Relaxed point defects in Zr2NiFe3 (P-43m)

Each is one defect in a periodic cell, named by the atoms that it adds and removes. Nearby atoms may have rearranged, and its site needn't be the most stable one. Unless it was free, the lattice is the bulk crystal's, which may come from another functional.

One Zr vacancy (Fe24Ni8Zr15, net moment 45.1 μB), relaxed in r2SCAN:
47
Lattice="-7.057 -7.057 0 0 7.057 7.057 -7.057 0 -7.057" pbc="T T T"
Fe -9.72 -2.669 -6.172
Ni -7.975 -0.889 -6.168
Ni -13.322 -6.126 -6.126
Fe -11.482 -4.385 -6.148
Fe -11.482 -6.148 -4.385
Fe -13.229 -4.393 -4.393
Fe -7.931 -2.662 -4.395
Fe -9.72 -0.885 -4.388
Zr -10.523 -3.528 -3.528
Zr -7.057 -0.083 -3.528
Fe -9.72 -6.172 -2.669
Fe -7.931 -4.395 -2.662
Fe -13.229 -2.664 -2.664
Fe -6.182 -2.662 -2.662
Fe -11.482 -0.909 -2.672
Fe -4.394 -0.885 -2.669
Fe -9.689 0.909 -2.672
Fe -7.942 2.664 -2.664
Zr -5.329 1.742 -1.742
Zr -8.978 -1.507 -1.507
Ni -7.975 -6.168 -0.889
Fe -9.72 -4.388 -0.885
Fe -11.482 -2.672 -0.909
Fe -4.394 -2.669 -0.885
Ni -13.322 -0.93 -0.93
Ni -6.139 -0.889 -0.889
Ni -7.849 0.93 -0.93
Fe -9.689 2.672 -0.909
Zr -7.057 -3.528 -0.083
Zr -3.528 0 0
Zr -7.057 3.528 0.083
Fe -9.689 -2.672 0.909
Ni -7.849 -0.93 0.93
Ni -6.139 0.889 0.889
Fe -4.394 2.669 0.885
Zr -8.978 1.507 1.507
Zr -5.136 5.549 1.507
Zr -5.329 -1.742 1.742
Zr -1.728 1.742 1.742
Fe -7.942 -2.664 2.664
Fe -9.689 -0.909 2.672
Fe -4.394 0.885 2.669
Fe -6.182 2.662 2.662
Zr -7.057 0.083 3.528
Zr -3.591 3.528 3.528
Zr -1.728 5.315 5.315
Zr -5.136 1.507 5.549

One Fe vacancy (Fe23Ni8Zr16, net moment 39.5 μB), relaxed in r2SCAN:
47
Lattice="-7.057 -7.057 0 0 7.057 7.057 -7.057 0 -7.057" pbc="T T T"
Fe -11.401 -4.344 -6.158
Ni -7.925 -0.868 -6.15
Ni -13.227 -6.17 -6.134
Fe -11.458 -6.163 -4.413
Fe -13.22 -4.401 -4.413
Fe -7.964 -2.658 -4.447
Fe -9.715 -0.907 -4.447
Zr -10.606 -3.549 -3.519
Zr -7.071 -0.014 -3.54
Fe -7.944 -4.388 -2.665
Fe -6.169 -2.653 -2.659
Fe -11.445 -0.887 -2.665
Fe -4.404 -0.892 -2.656
Fe -9.71 0.887 -2.659
Fe -7.949 2.653 -2.656
Fe -9.716 -6.171 -2.648
Fe -13.228 -2.659 -2.648
Zr -8.801 -1.744 -1.739
Zr -5.341 1.716 -1.72
Ni -7.949 -6.162 -0.89
Fe -9.718 -4.41 -0.894
Fe -11.467 -2.661 -0.894
Fe -4.38 -2.652 -0.873
Ni -13.218 -0.892 -0.89
Ni -6.165 -0.906 -0.912
Ni -7.962 0.892 -0.912
Fe -9.709 2.677 -0.873
Zr -7.052 -3.53 0
Zr -10.587 0.005 0
Zr -3.51 -0.013 0
Zr -7.07 3.547 0
Fe -9.715 -2.658 0.884
Ni -7.963 -0.906 0.89
Ni -6.155 0.902 0.889
Fe -4.408 2.649 0.887
Zr -5.378 -1.697 1.74
Zr -8.754 1.679 1.74
Zr -1.744 1.748 1.733
Zr -5.309 5.313 1.733
Fe -7.939 -2.654 2.663
Fe -9.711 -0.882 2.663
Fe -4.391 0.882 2.659
Fe -6.175 2.666 2.659
Zr -3.525 3.532 3.535
Zr -7.042 0.015 3.573
Zr -1.729 5.328 5.318
Zr -5.306 1.751 5.354

One Ni vacancy (Fe24Ni7Zr16, net moment 40.8 μB), relaxed in r2SCAN:
47
Lattice="-7.057 -7.057 0 0 7.057 7.057 -7.057 0 -7.057" pbc="T T T"
Fe -11.487 -4.43 -6.169
Fe -9.711 -2.654 -6.179
Ni -7.973 -0.916 -6.181
Fe -11.487 -6.169 -4.43
Fe -13.226 -4.43 -4.43
Fe -7.946 -2.654 -4.404
Fe -9.711 -0.889 -4.404
Zr -10.596 -3.539 -3.539
Zr -7.062 -0.005 -3.494
Fe -9.711 -6.179 -2.654
Fe -7.946 -4.404 -2.654
Fe -13.236 -2.654 -2.654
Fe -6.165 -2.656 -2.656
Fe -11.461 -0.889 -2.654
Fe -4.402 -0.886 -2.66
Fe -9.713 0.892 -2.656
Fe -7.943 2.655 -2.66
Zr -8.798 -1.741 -1.741
Zr -5.328 1.729 -1.729
Ni -7.973 -6.181 -0.916
Fe -9.711 -4.404 -0.889
Fe -11.461 -2.654 -0.889
Fe -4.402 -2.66 -0.886
Ni -13.238 -0.916 -0.916
Ni -6.161 -0.898 -0.898
Ni -7.954 0.896 -0.898
Fe -9.717 2.655 -0.886
Zr -7.062 -3.494 -0.005
Zr -10.551 -0.005 -0.005
Zr -3.542 -0.001 -0.001
Zr -7.058 3.515 -0.001
Fe -9.713 -2.656 0.892
Ni -7.954 -0.898 0.896
Ni -6.158 0.899 0.899
Fe -4.395 2.662 0.89
Zr -5.328 -1.729 1.729
Zr -8.786 1.729 1.729
Zr -1.731 1.734 1.734
Zr -5.323 5.326 1.734
Fe -7.943 -2.66 2.655
Fe -9.717 -0.886 2.655
Fe -4.395 0.89 2.662
Fe -6.167 2.662 2.662
Zr -7.058 -0.001 3.515
Zr -3.528 3.529 3.529
Zr -5.323 1.734 5.326
Zr -1.74 5.317 5.317
